Relaxed surfaces of Sc2Se2S (C2/m)

Miller indices refer to the conventional cell with roughly a = 6.5 Å, b = 11.5 Å, c = 6.5 Å, beta = 107.4°. A slab's termination, or an adsorbate's site, needn't be the most stable one. Unless it was free, the lattice is the bulk crystal's, which may come from another functional.

A (010) slab (6 S, 12 Sc and 12 Se atoms), relaxed in r2SCAN:
30
Lattice="6.4865 0 0 -1.9279 6.233 0 0 0 30.1166" pbc="T T F"
Se 1.083 1.618 7.384
Se 3.475 4.615 7.384
Sc -0.964 3.117 7.76
Sc 0 0 9.245
Sc 2.279 3.117 9.265
S 4.438 1.66 9.388
S 0.121 4.573 9.388
Se 1.154 1.497 11.188
Se 3.405 4.736 11.188
Sc -0.964 3.117 11.267
Sc 0 0 13.171
Se 4.345 1.61 13.182
Se 0.214 4.623 13.182
Sc 3.243 0 15.058
S 1.064 1.398 15.058
Sc -0.964 3.117 15.058
S 3.495 4.835 15.058
Sc 0 0 16.946
Se 4.345 1.61 16.934
Se 0.214 4.623 16.934
Se 1.154 1.497 18.929
Sc -0.964 3.117 18.85
Se 3.405 4.736 18.929
S 4.438 1.66 20.728
S 0.121 4.573 20.728
Sc 0 0 20.871
Sc 2.279 3.117 20.852
Sc -0.964 3.117 22.357
Se 1.083 1.618 22.733
Se 3.475 4.615 22.733

A (10-1) slab (8 S, 16 Sc and 16 Se atoms), relaxed in r2SCAN:
40
Lattice="7.7222 0 0 0 11.4581 0 0 0 22.8556" pbc="T T F"
Se 1.853 1.838 7.164
Se 1.853 9.62 7.164
Se 5.82 1.843 7.396
Se 5.82 9.615 7.396
S 6.093 5.729 7.463
Sc 0.074 3.876 7.609
S 1.763 5.729 7.572
Sc 0.074 7.582 7.609
Sc 0.059 0 7.7
Sc 3.687 0 7.662
Sc 5.792 5.729 9.964
S 3.965 0 10.114
Sc 5.739 1.875 10.093
Se 3.875 3.842 10.079
Sc 1.953 5.729 10.057
Se 3.875 7.616 10.079
Sc 5.739 9.583 10.093
S 7.519 0 10.194
Se 7.693 3.819 10.188
Se 7.693 7.639 10.188
Se 1.912 1.91 12.668
S 2.085 5.729 12.662
S 5.64 5.729 12.742
Se 1.912 9.548 12.668
Sc 7.652 0 12.798
Se 5.73 1.887 12.776
Sc 3.866 3.854 12.763
Sc 3.866 7.604 12.763
Se 5.73 9.571 12.776
Sc 3.813 0 12.891
Sc 1.809 1.853 15.246
Sc 1.824 5.729 15.156
Sc 5.918 5.729 15.194
Sc 1.809 9.605 15.246
S 0.119 0 15.283
S 3.512 0 15.393
Se 3.785 3.886 15.459
Se 3.785 7.572 15.459
Se 0.03 3.891 15.692
Se 0.03 7.567 15.692

A (131) slab (8 S, 16 Sc and 16 Se atoms), relaxed in r2SCAN:
40
Lattice="8.546 0 0 -3.1645 9.9819 0 0 0 23.2798" pbc="T T F"
Se 5.365 9.902 7.153
S 3.734 6.74 7.31
Se 0.234 8.281 7.542
S 4.977 1.539 7.626
Se 1.82 3.343 7.567
Se 6.808 4.928 7.578
Sc 4.284 4.285 7.732
Sc 6.099 7.445 7.712
Sc 2.915 9.081 7.725
Sc 2.493 0.82 7.766
S 2.637 0.835 10.222
Sc 5.09 1.621 10.179
Sc 1.708 3.311 10.198
Sc 6.951 4.958 10.25
Se 7.704 2.393 10.33
Se 4.292 4.168 10.316
Se -2.379 7.534 10.331
Sc 0.195 8.229 10.267
Se 2.76 9.059 10.314
S 0.856 5.72 10.402
Se 1.677 3.179 12.949
S -1.558 4.993 12.877
Se 0.14 8.321 12.949
Se 5.084 1.655 12.966
Sc 7.649 2.484 13.013
Sc 0.893 5.755 13.03
Se 3.552 6.545 12.964
Sc 6.136 7.402 13.082
Sc 2.754 9.092 13.1
S 5.207 9.878 13.058
Sc 3.56 6.428 15.548
Sc 5.351 9.893 15.514
Sc 4.929 1.632 15.555
Sc 1.745 3.268 15.568
Se 7.61 2.432 15.738
Se 1.036 5.785 15.702
Se 6.024 7.37 15.713
S 2.866 9.174 15.654
S 4.11 3.973 15.97
Se 2.478 0.812 16.127

A (001) slab (12 S, 24 Sc and 24 Se atoms), relaxed in r2SCAN:
60
Lattice="6.5244 0 0 0 11.4581 0 0 0 33.4906" pbc="T T F"
Sc 5.522 5.729 7.969
Se 0.259 3.849 8.933
Se 0.259 7.609 8.933
Se 3.536 1.962 9.001
Se 3.536 9.497 9.001
S 0.272 0 9.1
S 3.505 5.729 9.136
Sc 4.65 0 10.412
Sc 1.381 1.75 10.464
Sc 1.381 9.709 10.464
Sc 4.55 3.729 10.631
Sc 4.55 7.73 10.631
Sc 1.27 5.729 10.697
S 2.393 0 11.972
S 5.597 5.729 11.98
Se 5.743 1.873 12.099
Se 2.392 3.848 12.131
Se 2.392 7.611 12.131
Se 5.743 9.585 12.099
Sc 0.397 0 13.622
Sc 3.635 5.729 13.677
Se 1.604 1.882 15.183
Se 4.846 3.851 15.183
Se 4.846 7.607 15.183
Se 1.604 9.576 15.183
S 4.932 0 15.297
S 1.655 5.729 15.326
Sc 2.7 0 16.734
Sc 5.959 1.863 16.732
Sc 5.959 9.595 16.732
Sc 2.685 3.866 16.759
Sc 5.944 5.729 16.757
Sc 2.685 7.592 16.759
S 0.465 0 18.165
S 3.712 5.729 18.194
Se 3.798 1.878 18.308
Se 0.516 3.847 18.307
Se 0.516 7.611 18.307
Se 3.798 9.58 18.308
Sc 5.009 0 19.813
Sc 1.722 5.729 19.869
Se 6.252 1.882 21.359
Se 2.901 3.856 21.392
Se 2.901 7.602 21.392
Se 6.252 9.577 21.359
S 3.048 0 21.51
S 6.251 5.729 21.519
Sc 0.85 0 22.793
Sc 4.094 2 22.859
Sc 4.094 9.458 22.859
Sc 0.739 3.98 23.027
Sc 0.739 7.479 23.027
Sc 3.994 5.729 23.078
S 5.139 0 24.355
S 1.847 5.729 24.391
Se 5.108 3.767 24.49
Se 5.108 7.691 24.49
Se 1.861 1.88 24.557
Se 1.861 9.578 24.557
Sc 3.122 0 25.521
